Relaxed structures: amorphous Hf39Al21La20Ti20 oxide

A learned potential made each cell by melting and quenching, and DFT then relaxed it at 0 K.

A cell of the glass, with its volume free (Al7Hf14La7O63Ti7), relaxed in r2SCAN+rVV10:
98
Lattice="10.9027 0 0 0 10.9027 0 0 0 10.9027" pbc="T T T"
O 10.45 5.165 0.045
O 10.304 1.004 0.205
O 5.457 3.847 0.224
O 2.641 0.962 0.315
Ti 9.146 10.483 0.358
Ti 6.297 5.417 0.492
Hf 1.529 5.605 0.538
O 7.462 0.178 0.635
Al 1.11 9.058 0.839
La 9.205 3.165 1.005
O 0.854 7.386 1.024
O 7.909 5.155 1.097
Al 3.969 0.385 1.409
O 0.776 3.15 1.406
O 4.213 9.53 1.454
O 10.339 9.512 1.479
O 5.45 6.639 1.65
La 9.495 6.98 1.625
O 7.567 8.265 1.655
O 5.238 1.631 1.757
O 2.903 4.751 1.75
O 1.77 9.766 2.246
O 0.591 5.502 2.671
Ti 1.604 3.829 2.9
O 5.409 4.149 3
Hf 4.185 5.735 3.048
Al 4.756 2.522 3.235
O 2.8 7.398 3.192
O 3.64 0.453 3.322
O 0.542 0.994 3.286
O 8.645 2.729 3.26
Ti 0.133 10.069 3.292
O 3 2.739 3.402
Hf 6.705 7.672 3.424
Hf 3.545 9.313 3.418
O 5.546 9.282 3.61
O 8.286 6.344 3.685
O 9.377 10.725 3.718
O 10.713 8.128 3.891
Ti 1.145 6.804 4.01
La 7.023 0.143 4.246
O 2.568 5.172 4.379
O 5.46 6.399 4.433
O 0.695 3.21 4.501
Hf 2.103 1.223 4.612
Hf 9.881 1.747 4.592
La 7.225 4.294 4.674
O 1.781 9.966 4.703
O 5.637 2.289 4.77
O 7.779 8.705 4.801
O 10.645 5.93 5.149
Hf 9.147 7.399 5.454
Al 10.895 4.315 5.7
O 8.415 1.145 5.769
O 1.869 7.291 5.752
O 3.991 9.037 5.773
O 9.435 3.451 5.927
O 0.417 1.002 6.033
O 3.121 1.792 6.128
Al 2.259 8.968 6.114
O 6.055 0.302 6.382
Hf 2.771 5.458 6.373
O 7.696 6.198 6.366
Hf 4.909 2.014 6.803
O 4.112 4.097 6.888
O 1.078 4.607 7.086
O 6.818 3.785 7.21
O 9.495 8.231 7.173
Hf 5.243 9.636 7.27
Al 0.534 0.123 7.576
O 1.665 9.646 7.576
O 4.144 0.281 7.847
La 8.673 2.15 7.867
Ti 7.38 5.347 7.916
O 3.437 6.536 7.919
O 9.754 10.853 8.153
O 6.978 9.313 8.304
Al 8.784 9.351 8.3
O 9.04 4.97 8.408
O 1.51 0.965 8.851
O 5.17 2.391 8.896
Hf 0.042 4.831 8.965
O 4.182 8.88 8.995
O 10.534 2.889 9.248
La 4.143 4.493 9.212
O 1.104 6.548 9.318
Ti 2.673 7.545 9.315
Hf 3.094 10.675 9.447
O 6.366 5.912 9.547
O 1.877 4 9.969
O 7.807 2.462 10.136
O 8.931 9.128 10.087
O 1.899 9.181 10.212
O 4.901 0.172 10.497
Hf 1.076 2.082 10.489
O 3.311 6.504 10.617
Hf 6.019 1.887 10.682
La 6.068 9.003 10.86

A cell of the glass, with its volume free (Al7Hf14La7O63Ti7), relaxed in r2SCAN+rVV10:
98
Lattice="10.7162 0 0 0 10.7162 0 0 0 10.7162" pbc="T T T"
O 9.817 8.931 0.214
O 1.759 0.097 0.3
O 7.737 10.423 0.503
Hf 8.031 1.852 0.603
O 5.966 1.488 0.65
O 4.45 6.577 1.086
O 4.017 10.079 1.103
O 9.854 0.907 1.17
O 10.253 5.755 1.224
O 2.347 2.878 1.258
Hf 5.971 9.988 1.409
O 6.885 5.559 1.567
Hf 3.279 8.2 1.646
La 4.668 3.625 1.676
Hf 1.186 4.71 1.846
O 1.532 7.309 1.829
Ti 9.384 9.945 1.856
O 7.847 8.552 2.084
Hf 8.701 6.498 2.179
La 1.389 1.041 2.468
O 0.235 9.581 2.548
O 7.989 2.258 2.639
O 0.085 3.222 2.587
Ti 5.636 6.493 2.635
O 3.024 4.971 2.659
O 5.071 8.356 2.829
O 5.163 2.253 3.377
O 2.662 9.131 3.37
O 6.222 10.455 3.415
Al 9.35 3.119 3.611
O 5.412 5.044 3.64
O 8.962 4.994 3.609
O 9.635 7.515 3.655
O 0.889 5.778 3.793
O 7.104 6.835 3.84
O 8.736 10.452 3.76
Hf 0.94 8.065 3.857
Hf 7.439 8.833 4.211
Al 2.547 5.324 4.301
O 2.962 0.831 4.364
Hf 6.823 1.711 4.401
Hf 4.222 9.891 4.482
O 10.286 1.733 4.628
Al 10.097 5.914 4.815
O 8.105 3.21 4.93
O 3.134 6.813 4.935
O 2.597 3.778 5.056
Hf 7.003 4.981 5.07
O 0.527 9.745 5.11
Hf 4.006 2.341 5.221
Ti 9.78 0.174 5.375
O 5.708 8.714 5.455
O 5.313 0.658 5.602
O 5.789 3.277 5.607
O 0.231 7.295 5.756
O 8.486 9.136 5.928
O 10.537 4.557 5.963
O 8.584 6.158 6.01
O 3.173 9.193 6.147
O 5.685 5.917 6.268
O 8.04 1.042 6.398
Hf 4.324 7.335 6.498
La 1.129 2.697 6.786
O 0.175 0.454 7.028
Ti 1.476 9.689 6.988
O 3.485 2.477 7.125
Hf 9.492 7.792 7.096
Ti 9.301 4.764 7.324
O 7.528 4.153 7.427
La 6.247 10.212 7.518
Ti 8.03 2.263 7.837
La 5.055 4.155 7.827
O 9.73 3.076 7.902
O 3.645 6.253 8.122
O 5.225 8.273 8.118
O 0.359 8.636 8.076
O 6.21 2.009 8.422
O 9.83 6.164 8.377
O 2.244 10.33 8.446
O 8.201 8.751 8.579
O 1.284 2.407 9.143
O 8.532 1.296 9.324
O 4.638 0.05 9.374
La 0.066 0.389 9.528
O 5.896 5.559 9.636
Hf 4.675 7.163 9.665
Al 5.14 1.639 9.774
O 4.084 3.043 9.97
Al 3.116 10.156 10.075
Al 2.305 3.25 10.227
La 0.591 7.02 10.183
O 2.987 8.297 10.265
Ti 8.01 8.566 10.343
O 1.763 4.941 10.543
O 7.884 3.675 10.578
Al 7.33 5.303 10.556
O 8.337 6.762 10.638
O 6.101 8.472 10.686

A cell of the glass, with its volume free (Al8Hf14La8O66Ti7), relaxed in r2SCAN+rVV10:
103
Lattice="11.0008 0 0 0 11.0008 0 0 0 11.0008" pbc="T T T"
O 3.165 1.112 0.089
O 1.218 5.346 0.12
O 8.771 2.069 0.197
O 9.68 4.731 0.193
O 10.016 7.899 0.234
O 8.06 10.05 0.179
O 5.994 1.66 0.331
O 4.034 3.613 0.476
Al 7.969 5.306 0.46
Hf 6.169 10.54 0.568
O 1.237 9.954 0.66
O 0.697 1.805 1.149
O 2.898 7.445 1.205
O 7.461 6.807 1.27
Hf 0.905 8.12 1.29
Ti 4.48 2.159 1.428
Ti 7.411 2.525 1.356
Hf 5.216 7.345 1.543
Hf 8.532 8.576 1.524
Hf 1.95 0.476 1.771
O 4.694 0.037 1.873
O 8.098 4.198 2.043
O 9.896 10.039 2.009
O 6.448 9.103 2.097
O 7.524 1.023 2.389
La 10.655 3.89 2.372
O 5.671 2.994 2.583
O 10.197 7.49 2.634
O 3.04 1.957 2.675
O 5.738 5.941 2.949
O 1.343 8.721 3.237
Al 5.064 9.908 3.191
O 4.446 8.207 3.303
O 9.758 2.159 3.544
O 3.147 4.566 3.52
O 0.871 0.121 3.608
Hf 10.34 9.262 3.774
Al 8.337 1.187 3.934
Hf 5.07 4.401 3.924
La 8.151 6.062 3.871
O 8.357 8.526 3.939
Al 2.702 2.976 4.04
O 3.521 10.538 3.967
O 9.996 4.944 4.325
Al 0.02 1.389 4.519
O 1.062 2.865 4.533
O 6.098 10.351 4.558
Ti 2.099 9.729 4.659
O 9.383 10.94 4.693
Al 4.42 7.546 4.935
Al 7.167 9.1 5.146
O 7.507 2.012 5.224
O 4.052 2.8 5.225
O 6.7 4.5 5.302
O 6.166 7.654 5.43
O 4.494 5.882 5.582
O 3.041 8.431 5.659
O 0.171 9.25 5.703
O 2.117 0.201 5.956
La 4.499 0.498 6.02
O 10.761 1.36 6.314
La 10.698 4.151 6.411
Ti 6.247 5.95 6.619
O 8.029 9.674 6.577
Ti 7.028 2.972 6.662
O 8.071 6.321 6.678
O 1.355 5.747 6.785
Hf 9.884 10.61 6.78
La 3.219 4.373 6.98
O 5.37 9.695 7.319
O 6.264 1.439 7.425
Ti 1.474 0.886 7.523
La 1.351 7.971 7.515
O 1.68 2.733 7.65
O 8.511 3.279 7.659
O 5.784 4.319 7.672
Hf 7.046 10.688 8.14
O 6.021 6.804 8.225
O 0.403 10.454 8.161
O 3.042 0.365 8.334
O 10.008 7.517 8.29
O 8.889 0.31 8.44
Ti 8.187 7.286 8.351
O 10.607 4.643 8.79
O 3.4 7.695 8.79
Hf 5.182 8.505 8.947
O 7.325 8.807 8.999
O 4.291 2.61 9.077
O 3.246 4.927 9.215
O 10.781 2.071 9.508
Al 4.111 0.964 9.574
Hf 9.265 3.321 9.588
O 5.498 10.82 9.609
Hf 5.167 4.257 9.828
O 8.341 6.186 9.768
Hf 10.535 6.286 10.007
O 1.158 7.581 9.987
La 1.808 3.151 10.179
Hf 2.846 6.506 10.424
O 7.07 4.027 10.581
La 10.172 0.079 10.656
O 4.9 6.088 10.905
O 5.202 8.757 10.97

A cell of the glass, with its volume free (Al8Hf14La6O63Ti7), relaxed in r2SCAN+rVV10:
98
Lattice="10.6684 0 0 0 10.6684 0 0 0 10.6684" pbc="T T T"
O 10.084 0.73 0.048
Al 9.545 4.354 0.025
Hf 0.913 2.192 0.246
O 0.405 5.507 0.173
Hf 4.244 2.953 0.354
Al 6.868 8.605 0.459
La 3.344 9.598 0.583
O 5.037 8.041 0.714
O 8.512 9.649 0.771
Ti 1.369 6.629 1.346
O 10.32 3.275 1.357
O 8.605 5.153 1.389
O 10.296 7.654 1.405
O 1.427 0.668 1.524
O 4.07 1.077 1.504
O 2.448 3.188 1.516
Hf 10.536 9.769 1.465
O 7.394 1.433 1.751
O 5.502 3.813 1.754
O 7.319 7.545 1.884
Hf 7.42 3.472 1.982
Al 8.877 6.812 1.984
O 2.946 5.925 2.076
O 1.721 8.644 2.189
La 5.296 6.336 2.403
Ti 2.765 1.532 2.643
O 0.666 5.318 2.934
O 6.192 10.067 2.929
Ti 10.395 3.624 3.165
O 9.895 10.554 3.228
O 8.804 2.668 3.394
Hf 2.672 4.48 3.52
Hf 7.934 0.536 3.558
O 4.034 8.348 3.6
O 1.079 2.65 3.747
O 7.255 4.766 3.746
O 2.48 0.132 3.832
O 3.607 2.704 3.846
O 9.222 6.797 3.758
Ti 2.405 8.933 3.898
O 6.685 1.909 4.44
O 4.289 5.281 4.395
Ti 5.825 9.114 4.351
Al 7.745 6.31 4.524
O 6.229 7.215 4.502
O 1.083 7.688 4.635
Ti 0.07 6.027 4.779
O 9.799 4.398 4.883
O 7.521 9.735 4.954
O 1.717 5.068 5.248
Hf 7.965 3.337 5.325
La 0.533 0.933 5.438
O 8.888 1.264 5.545
O 4.795 10.021 5.611
La 4.755 1.812 5.653
O 1.993 9.574 5.849
Hf 5.364 5.745 6.112
O 7.674 5.891 6.182
O 6.132 3.697 6.259
O 10.255 6.738 6.434
Ti 0.598 8.305 6.414
O 2.185 2.689 6.716
O 10.099 9.7 6.727
Al 2.267 4.459 6.813
O 4.517 7.511 6.831
Hf 7.962 10.475 6.829
Hf 3.611 9.221 7.075
O 8.778 3.37 7.209
O 3.853 4.957 7.229
O 7.453 8.658 7.342
O 6.383 0.848 7.495
O 3.832 0.714 7.703
O 1.789 7.934 7.797
O 0.964 4.977 7.904
O 1.013 0.662 8.022
Al 2.428 1.655 8.119
Al 10.065 4.086 8.097
O 6.279 5.783 8.086
Hf 8.013 6.977 8.115
La 6.621 3.572 8.612
O 8.695 0.358 8.682
O 9.887 8.021 8.814
Al 5.341 0.277 8.872
Hf 10.454 10.077 8.94
O 4.263 9.381 8.988
O 9.273 5.401 9.05
Hf 0.636 6.649 9.117
La 4.631 6.768 9.307
O 10.49 3.178 9.515
O 2.611 2.251 9.749
O 5.432 1.84 9.8
O 7.109 7.431 9.812
O 4.726 4.553 10.006
O 6.402 10.188 10.198
O 2.204 7.121 10.416
O 1.035 9.489 10.361
Hf 7.95 0.788 10.604
O 8.014 3.142 10.593

A cell of the glass, with its volume free (Al7Hf13La7O63Ti8), relaxed in r2SCAN+rVV10:
98
Lattice="10.6567 0 0 0 10.6567 0 0 0 10.6567" pbc="T T T"
Al 9.763 1.803 0.049
O 8.985 3.44 0.143
O 2.44 3.246 0.225
O 7.936 5.788 0.217
O 5.762 8.466 0.422
Hf 3.534 4.972 0.478
O 3.211 0.248 0.684
O 2.121 6.509 0.79
Hf 7.228 10.157 0.916
La 1.293 9.977 0.963
O 5.593 0.674 1.225
O 8.435 8.292 1.217
O 6.88 3.621 1.426
O 0.064 1.567 1.521
O 5.004 5.889 1.566
O 10.022 6.48 1.721
O 0.337 4.233 1.882
Hf 8.905 4.594 1.918
Hf 6.413 7.24 1.938
Hf 1.873 2.77 2.103
O 7.807 1.093 2.188
O 4.151 2.426 2.185
Ti 6.158 2.218 2.329
Al 4.036 0.495 2.361
O 2.766 4.606 2.454
Hf 1.252 5.978 2.659
O 0.981 8.148 2.703
Al 9.443 1.278 2.835
Ti 9.755 8.241 2.768
O 6.738 9.184 2.752
O 9.725 10.039 2.834
O 2.196 0.756 2.907
O 3.881 9.349 2.945
O 7.75 5.971 2.964
O 9.052 3.102 3.224
O 5.252 0.716 3.837
La 4.611 4.9 3.854
O 5.684 7.167 3.873
O 6.169 3.066 3.985
O 2.697 6.7 4.073
Ti 2.738 8.518 4.102
O 1.382 2.802 4.157
O 0.336 5.289 4.385
O 10.085 1.276 4.504
O 9.386 7.716 4.471
Hf 5.65 9.406 4.475
Ti 1.462 0.904 4.659
Hf 10.233 3.461 4.886
Hf 7.483 6.651 4.937
O 1.449 9.594 4.915
Al 6.13 1.8 5.216
O 8.758 4.841 5.454
O 7.112 8.499 5.543
O 3.945 8.741 5.548
O 2.965 1.15 5.587
La 9.089 10.005 5.605
O 6.708 0.195 5.755
O 6.167 5.326 5.806
O 3.545 4.212 5.961
O 7.558 2.605 6.271
La 10.57 6.509 6.428
Al 3.544 2.555 6.489
O 0.622 0.716 6.573
O 5.187 2.062 6.73
Ti 7.547 4.33 6.779
O 0.206 3.453 6.869
O 8.221 6.631 6.94
La 4.155 6.073 7.204
O 10.351 8.781 7.222
La 2.375 9.74 7.274
O 1.936 7.198 7.456
O 8.51 0.129 7.764
Ti 0.835 1.986 7.82
Hf 6.554 0.749 7.852
O 2.624 2.241 7.983
O 5.641 7.888 8.226
Al 7.188 7.014 8.283
O 4.573 10.547 8.28
O 8.517 4.163 8.388
O 6.385 5.401 8.442
Hf 9.724 9.674 8.893
O 0.784 0.088 9.107
O 6.641 2.228 9.169
O 3.169 5.641 9.237
O 8.374 7.949 9.245
O 0.036 2.563 9.408
Al 9.941 4.157 9.354
O 10.578 5.792 9.448
Hf 1.754 7.035 9.524
O 3.089 8.607 9.514
Ti 5.002 9.051 9.462
O 6.583 10.22 9.587
La 4.122 1.803 9.962
Hf 6.937 4.046 9.953
O 4.98 3.934 10.224
O 0.132 8.294 10.23
O 9.031 0.206 10.573
Ti 9.28 7.075 10.634

A cell of the glass, with its volume free (Al8Hf14La8O66Ti7), relaxed in r2SCAN+rVV10:
103
Lattice="10.9112 0 0 0 10.9112 0 0 0 10.9112" pbc="T T T"
La 8.247 10.592 0.091
O 2.194 0.382 0.184
La 4.19 9.633 0.289
O 7.931 7.113 0.393
O 10.566 9.433 0.54
Hf 3.606 4.709 0.86
O 1.695 5.38 0.889
La 7.514 4.823 0.974
Ti 9.85 7.556 1.048
O 7.061 1.717 1.098
Ti 2.079 7.336 1.099
O 4.639 0.975 1.288
Hf 0.419 0.217 1.443
Ti 0.016 4.135 1.421
O 9.745 5.717 1.396
O 3.92 6.774 1.369
Ti 3.03 1.694 1.495
O 0.83 2.349 1.586
O 9.249 3.323 1.639
Al 6.904 8.124 1.591
O 5.362 4.306 1.689
O 8.502 8.814 2.034
O 9.347 0.533 2.09
O 0.47 7.428 2.213
O 2.729 8.777 2.272
O 5.648 9.231 2.378
O 3.298 3.252 2.552
O 6.426 6.782 2.676
O 2.217 0.532 2.8
Hf 8.238 2.093 2.875
O 0.613 4.587 3.135
Hf 4.504 7.763 3.221
O 0.189 10.116 3.247
Ti 5.169 3.441 3.402
O 7.049 3.683 3.449
Hf 9.046 9.997 3.637
O 2.966 6.438 3.819
Al 2.094 9.82 3.768
O 7.425 0.38 3.948
Hf 0.886 6.504 4.017
La 1.066 2.466 4.051
O 5.104 1.854 4.333
O 9.58 2.32 4.325
O 3.85 9.581 4.359
Hf 5.475 10.737 4.695
La 7.634 6.25 4.812
O 8.627 8.348 4.76
O 1.249 8.406 4.756
O 4.688 4.345 4.899
O 10.035 6.067 4.871
O 5.199 7.098 5.107
O 9.631 10.511 5.533
O 1.417 10.887 5.522
O 2.674 2.31 5.618
Hf 3.593 5.876 5.693
O 6.361 9.318 5.678
Al 0.27 9.555 5.691
O 1.579 5.502 5.798
La 8.684 1.779 6.442
Hf 4.528 2.603 6.404
Hf 10.512 4.909 6.448
O 5.092 0.586 6.624
O 0.289 3.042 6.635
O 8.517 4.654 6.612
Al 5.598 8.098 6.731
Hf 8.456 9.163 6.778
O 6.416 3.028 7.049
Hf 1.565 1.267 7.091
O 7.317 7.396 7.066
O 10.521 8.719 7.075
O 3.979 4.61 7.33
O 4.101 7.162 7.309
O 7.591 10.878 7.318
O 10.479 0.852 7.888
O 3.306 2.182 8.011
O 0.17 5.637 8.168
Al 5.927 10.866 8.181
O 5.776 9.038 8.319
Hf 7.348 4.236 8.355
O 2.148 10.736 8.393
Al 4.48 5.897 8.471
O 8.817 2.887 8.689
La 2.017 4.196 8.818
O 6.124 5.932 8.87
O 8.68 8.942 8.968
O 1.29 2.112 9.208
La 0.456 9.272 9.18
Ti 10.36 2.075 9.319
Hf 7.254 7.623 9.346
O 8.491 5.657 9.375
Al 2.868 1.137 9.505
O 4.56 0.501 9.58
O 6.86 0.811 9.564
Al 10.19 5.61 9.678
O 3.631 5.469 9.894
O 6.329 3.495 10.039
O 10.781 4.044 10.293
O 10.674 7.15 10.368
O 2.31 8.257 10.518
O 10.216 0.887 10.611
Ti 5.807 1.842 10.67
O 3.37 2.822 10.779
O 6.4 8.84 10.859
